Relaxed surfaces of GaGe2Zr3Co3 (P-62m)

Miller indices refer to the conventional cell with roughly a = 6.7 Å, c = 3.7 Å. A slab's termination, or an adsorbate's site, needn't be the most stable one. Unless it was free, the lattice is the bulk crystal's, which may come from another functional.

A (11-21) slab (30 Co, 10 Ga, 20 Ge and 30 Zr atoms), relaxed in r2SCAN with the first 30 atoms held:
90
Lattice="9.917 0 0 0 11.5986 0 0 0 26.1132" pbc="T T F"
Zr 1.775 2.367 10.978
Zr 6.733 3.432 10.978
Zr 6.733 8.166 10.978
Zr 1.775 9.232 10.978
Ge 9.005 1.933 11.204
Ge 4.046 3.866 11.204
Ge 4.046 7.732 11.204
Ge 9.005 9.665 11.204
Co 2.912 0 12.444
Ga 5.395 0 12.439
Ga 0.437 5.799 12.439
Co 7.87 5.799 12.444
Zr 0.021 0 12.893
Zr 4.98 5.799 12.893
Co 7.311 1.455 13.054
Co 2.353 4.344 13.054
Co 2.353 7.254 13.054
Co 7.311 10.143 13.054
Zr 4.472 2.367 13.447
Zr 9.431 3.432 13.447
Zr 9.431 8.166 13.447
Zr 4.472 9.232 13.447
Ge 1.786 1.933 13.674
Ge 6.744 3.866 13.674
Ge 6.744 7.732 13.674
Ge 1.786 9.665 13.674
Co 5.609 0 14.913
Ga 8.093 0 14.909
Co 0.651 5.799 14.913
Ga 3.134 5.799 14.909
Ga 0.456 0 7.512
Ga 5.415 5.799 7.512
Co 7.965 0 7.92
Co 3.007 5.799 7.92
Zr 4.502 0 8.1
Zr 9.461 5.799 8.1
Ge 6.426 1.946 8.343
Ge 1.468 3.853 8.343
Ge 1.468 7.745 8.343
Ge 6.426 9.653 8.343
Co 2.153 1.497 8.431
Co 7.111 4.302 8.431
Co 7.111 7.296 8.431
Co 2.153 10.101 8.431
Zr 9.133 2.37 8.546
Zr 4.174 3.429 8.546
Zr 4.174 8.169 8.546
Zr 9.133 9.228 8.546
Co 0.215 0 9.999
Co 5.173 5.799 9.999
Ga 2.74 0 10.132
Ga 7.699 5.799 10.132
Zr 7.239 0 10.373
Zr 2.28 5.799 10.373
Co 4.674 1.453 10.512
Co 9.633 4.346 10.512
Co 9.633 7.252 10.512
Co 4.674 10.146 10.512
Zr 2.643 0 15.407
Zr 7.602 5.799 15.407
Co 0.096 1.458 15.57
Co 5.055 4.341 15.57
Co 5.055 7.258 15.57
Co 0.096 10.14 15.57
Zr 7.162 2.355 15.947
Zr 2.203 3.444 15.947
Zr 2.203 8.154 15.947
Zr 7.162 9.244 15.947
Ge 4.486 1.9 16.109
Ge 9.444 3.9 16.109
Ge 9.444 7.699 16.109
Ge 4.486 9.699 16.109
Co 8.199 0 17.427
Co 3.241 5.799 17.427
Ga 0.781 0 17.516
Ga 5.739 5.799 17.516
Co 2.704 1.482 17.757
Co 7.663 4.317 17.757
Co 7.663 7.281 17.757
Co 2.704 10.117 17.757
Zr 5.383 0 17.878
Zr 0.425 5.799 17.878
Zr 9.795 2.45 18.304
Zr 4.837 3.35 18.304
Zr 4.837 8.249 18.304
Zr 9.795 9.149 18.304
Ge 7.168 1.967 18.753
Ge 2.21 3.833 18.753
Ge 2.21 7.766 18.753
Ge 7.168 9.632 18.753

A (20-21) slab (18 Co, 6 Ga, 12 Ge and 18 Zr atoms, net moment 2.4 μB), relaxed in r2SCAN with the first 18 atoms held:
54
Lattice="6.6964 0 0 3.3482 9.3347 0 0 0 27.9144" pbc="T T F"
Zr 8.063 4.261 12.044
Ge 6.696 1.897 12.083
Co 2.508 1.6 12.458
Co 5.856 6.261 12.466
Zr 3.963 8.598 12.462
Ga 6.696 8.598 12.462
Ge 3.348 5.964 12.84
Zr 4.715 3.599 12.879
Co 5.029 0.696 13.598
Zr 8.063 7.127 14.316
Ge 6.696 4.763 14.355
Ga 3.348 2.129 14.734
Zr 7.312 2.129 14.734
Co 2.508 4.466 14.73
Co 5.856 9.127 14.738
Ge 3.348 8.83 15.113
Zr 4.715 6.465 15.151
Co 5.029 3.562 15.87
Ge 3.32 5.501 7.353
Zr 4.762 7.785 7.612
Ga 6.796 3.163 7.808
Zr 3.983 2.974 8.024
Ge 3.415 0.237 8.06
Co 5.839 0.919 8.211
Co 5.705 5.44 8.165
Zr 8.027 7.151 8.358
Co 1.712 4.395 9.109
Zr 1.366 1.454 9.698
Ge 3.329 8.397 9.766
Co 5.855 8.066 10.13
Co 5.839 3.36 10.165
Zr 3.951 5.758 10.173
Ga 6.703 5.733 10.279
Zr 4.678 0.742 10.588
Ge 3.333 3.113 10.592
Co 8.386 7.182 11.306
Zr 4.673 0.648 16.619
Ge 6.689 7.62 16.613
Ga 3.356 4.994 16.925
Zr 7.304 4.973 17.023
Co 9.203 7.373 17.049
Co 2.518 2.664 17.083
Ge 6.646 2.353 17.396
Zr 4.707 9.291 17.479
Co 5.079 6.317 18.092
Zr 4.674 3.585 18.866
Co 2.343 5.296 19.038
Co 5.932 0.54 19.052
Ge 3.488 1.157 19.246
Zr 7.361 7.759 19.182
Ga 3.438 7.492 19.416
Zr 1.363 2.869 19.598
Ge 6.677 5.218 19.831
Co 1.414 0.101 20.019

A (11-20) slab (24 Co, 8 Ga, 16 Ge and 24 Zr atoms), relaxed in r2SCAN with the first 28 atoms held:
72
Lattice="7.3147 0 0 0 11.5986 0 0 0 27.6415" pbc="T T F"
Co 1.829 4.344 11.99
Co 5.486 4.344 11.99
Co 1.829 7.254 11.99
Co 5.486 7.254 11.99
Ge 1.829 1.933 12.83
Ge 5.486 1.933 12.83
Ga 0 5.799 12.83
Ga 3.657 5.799 12.83
Ge 1.829 9.665 12.83
Ge 5.486 9.665 12.83
Zr 0 0 13.445
Zr 3.657 0 13.445
Zr 0 3.432 14.196
Zr 3.657 3.432 14.196
Zr 0 8.166 14.196
Zr 3.657 8.166 14.196
Co 1.829 5.799 14.51
Co 5.486 5.799 14.51
Co 1.829 1.455 15.338
Co 5.486 1.455 15.338
Co 1.829 10.143 15.338
Co 5.486 10.143 15.338
Ga 0 0 16.178
Ga 3.657 0 16.178
Ge 1.829 3.866 16.178
Ge 5.486 3.866 16.178
Ge 1.829 7.732 16.178
Ge 5.486 7.732 16.178
Zr 0 3.558 7.629
Zr 3.657 3.558 7.629
Zr 0 8.04 7.629
Zr 3.657 8.04 7.629
Co 1.829 5.799 7.932
Co 5.486 5.799 7.932
Co 1.829 1.602 8.742
Co 5.486 1.602 8.742
Co 1.829 9.996 8.742
Co 5.486 9.996 8.742
Ga 0 0 8.852
Ga 3.657 0 8.852
Ge 1.829 3.876 9.578
Ge 5.486 3.876 9.578
Ge 1.829 7.722 9.578
Ge 5.486 7.722 9.578
Zr 0 5.799 10.126
Zr 3.657 5.799 10.126
Zr 0 2.214 10.781
Zr 3.657 2.214 10.781
Zr 0 9.385 10.781
Zr 3.657 9.385 10.781
Co 1.829 0 11.059
Co 5.486 0 11.059
Zr 0 5.799 16.795
Zr 3.657 5.799 16.795
Zr 0 2.399 17.625
Zr 3.657 2.399 17.625
Zr 0 9.2 17.625
Zr 3.657 9.2 17.625
Co 1.829 0 17.854
Co 5.486 0 17.854
Co 1.829 4.408 18.623
Co 5.486 4.408 18.623
Co 1.829 7.19 18.623
Co 5.486 7.19 18.623
Ga 0 5.799 19.559
Ga 3.657 5.799 19.559
Ge 1.829 2.018 19.67
Ge 5.486 2.018 19.67
Ge 1.829 9.581 19.67
Ge 5.486 9.581 19.67
Zr 0 0 19.961
Zr 3.657 0 19.961

A (10-11) slab (24 Co, 8 Ga, 16 Ge and 24 Zr atoms), relaxed in r2SCAN:
72
Lattice="6.6964 0 0 0 13.7124 0 0 0 27.3741" pbc="T T F"
Co 1.598 12.902 8.001
Zr 1.344 2.006 8.054
Zr 4.638 8.972 8.053
Ge 3.293 11.162 8.211
Ge 6.661 4.263 8.381
Co 5.864 11.592 8.561
Co 2.376 4.712 8.712
Ga 3.333 6.887 9.043
Zr 3.841 0.021 9.084
Zr 0.59 6.814 9.146
Ga 6.516 0.102 9.196
Ge 3.542 2.677 9.342
Ge 0.195 9.487 9.299
Co 2.576 9.146 9.814
Co 5.902 2.332 9.89
Zr 4.762 4.907 10.325
Zr 1.391 11.748 10.318
Co 1.697 1.037 10.57
Co 5.055 7.895 10.561
Zr 4.742 10.851 10.782
Zr 1.408 3.975 10.861
Co 2.514 6.643 11.416
Co 5.843 13.535 11.515
Ge 3.359 13.066 11.635
Ge 0.018 6.212 11.658
Zr 3.96 1.977 12.115
Zr 0.621 8.836 12.087
Ga 3.371 8.872 12.117
Ga 0.02 2.023 12.166
Ge 6.693 11.414 12.646
Ge 3.381 4.564 12.666
Co 2.507 11.051 12.94
Co 5.866 4.203 12.971
Zr 4.718 6.835 13.389
Zr 1.354 13.68 13.396
Co 1.705 2.937 13.712
Co 5.053 9.776 13.656
Zr 1.37 5.878 13.978
Zr 4.702 12.745 13.971
Co 5.855 1.662 14.428
Co 2.518 8.51 14.397
Ge 3.345 1.299 14.722
Ge 0.032 8.149 14.701
Ga 3.369 10.69 15.202
Ga 0.023 3.841 15.25
Zr 3.969 3.877 15.28
Zr 0.612 10.736 15.252
Ge 3.366 6.501 15.71
Ge 0.011 13.36 15.732
Co 2.494 12.89 15.852
Co 5.862 6.07 15.951
Zr 4.757 8.738 16.507
Zr 1.394 1.862 16.586
Co 1.707 4.818 16.807
Co 5.045 11.676 16.798
Zr 4.739 0.965 17.05
Zr 1.414 7.806 17.043
Co 2.554 10.382 17.478
Co 5.924 3.568 17.554
Ge 0.194 10.036 18.026
Ge 3.543 3.227 18.069
Zr 3.938 5.9 18.222
Ga 3.168 12.612 18.171
Ga 6.682 5.826 18.325
Zr 0.492 12.692 18.283
Co 5.725 8 18.657
Co 2.516 1.121 18.807
Ge 3.314 8.45 18.987
Ge 6.641 1.552 19.157
Zr 1.289 3.742 19.314
Zr 4.692 10.708 19.314
Co 4.946 13.524 19.366
